Relaxed structures: amorphous Al55La45 oxide

A learned potential made each cell by melting and quenching, and DFT then relaxed it at 0 K.

A cell of the glass, with its volume free (Al22La18O60), relaxed in r2SCAN+rVV10:
100
Lattice="11.206 0 0 0 11.206 0 0 0 11.206" pbc="T T T"
Al 6.57 7.922 0.051
O 10.124 5.201 0.213
O 7.669 6.279 0.194
Al 0.474 5.966 0.311
O 8.128 8.836 0.348
O 0.367 9.87 0.274
O 1.818 4.918 0.719
La 9.404 10.726 0.979
La 5.898 4.952 1.203
Al 6.889 1.437 1.309
O 5.474 7.323 1.341
O 3.054 0.25 1.485
O 0.264 7.089 1.582
Al 0.731 8.806 1.622
La 0.718 3.05 1.742
O 8.513 1.896 1.887
O 5.622 2.39 2.049
O 2.403 8.578 2.026
La 9.06 7.124 2.149
La 4.529 9.512 2.09
O 6.729 11.027 2.213
O 10.491 9.158 2.601
O 4.24 4.704 2.812
O 0.602 1.044 2.99
Al 8.436 3.202 3.021
La 2.65 6.355 2.979
Al 2.335 0.654 3.059
O 7.364 4.624 3.147
Al 4.545 3.002 3.195
O 10.1 3.673 3.237
O 2.992 2.255 3.439
O 7.794 8.562 3.532
O 1.232 4.648 3.629
Al 7.412 10.349 3.678
O 4.222 8.101 4.124
O 9.014 10.905 4.051
O 2.889 10.712 4.231
Al 10.866 4.863 4.317
O 10.017 6.409 4.385
O 8.024 2.66 4.697
La 10.182 1.429 4.781
O 5.272 3.175 4.829
Al 6.837 3.986 4.813
La 10.156 8.978 4.999
Al 3.16 9.183 5.003
O 6.287 10.3 5.024
La 6.327 7.924 5.293
O 1.509 8.54 5.304
O 2.628 6.02 5.541
La 2.97 3.271 5.705
O 10.725 4.248 5.989
O 7.063 5.199 6.045
O 1.035 2.054 6.125
Al 1.597 7.215 6.432
O 10.778 10.835 6.383
O 8.393 8.091 6.586
La 6.041 0.774 6.749
O 3.723 9.493 6.659
O 3.758 1.435 6.824
La 9.208 5.9 6.857
Al 3.753 6.131 6.87
La 2.013 11.163 6.962
O 0.052 6.949 7.123
O 5.204 6.998 7.118
Al 0.017 3.042 7.159
O 8.247 0.017 7.574
O 9.855 2.077 7.627
O 3.939 4.557 7.562
Al 10.008 0.267 7.88
O 2.629 6.985 7.909
La 6.171 5.194 8.397
O 6.342 2.612 8.554
O 0.862 9.072 8.586
O 5.846 10.449 8.623
O 0.81 3.487 8.654
La 8.102 9.192 8.747
O 0.604 0.673 8.776
Al 0.154 7.513 8.817
La 4.122 8.754 8.858
O 8.465 4.771 8.996
O 9.642 7.199 9.256
O 6.231 7.516 9.526
O 9.92 10.573 9.506
La 2.561 4.743 9.622
La 8.588 2.399 9.725
Al 0.704 2.096 9.787
Al 0.687 10.311 9.8
O 2.585 10.625 9.897
O 1.02 6.555 9.985
Al 5.516 2.688 10.103
O 4.749 4.276 10.266
Al 8.979 5.88 10.279
Al 5.901 10.988 10.294
O 4.76 1.143 10.541
O 2.181 2.222 10.721
O 7.373 0.5 10.922
Al 3.077 0.708 11.002
O 10.629 2.091 10.958
O 5.381 9.514 11.07
O 6.876 2.993 11.199
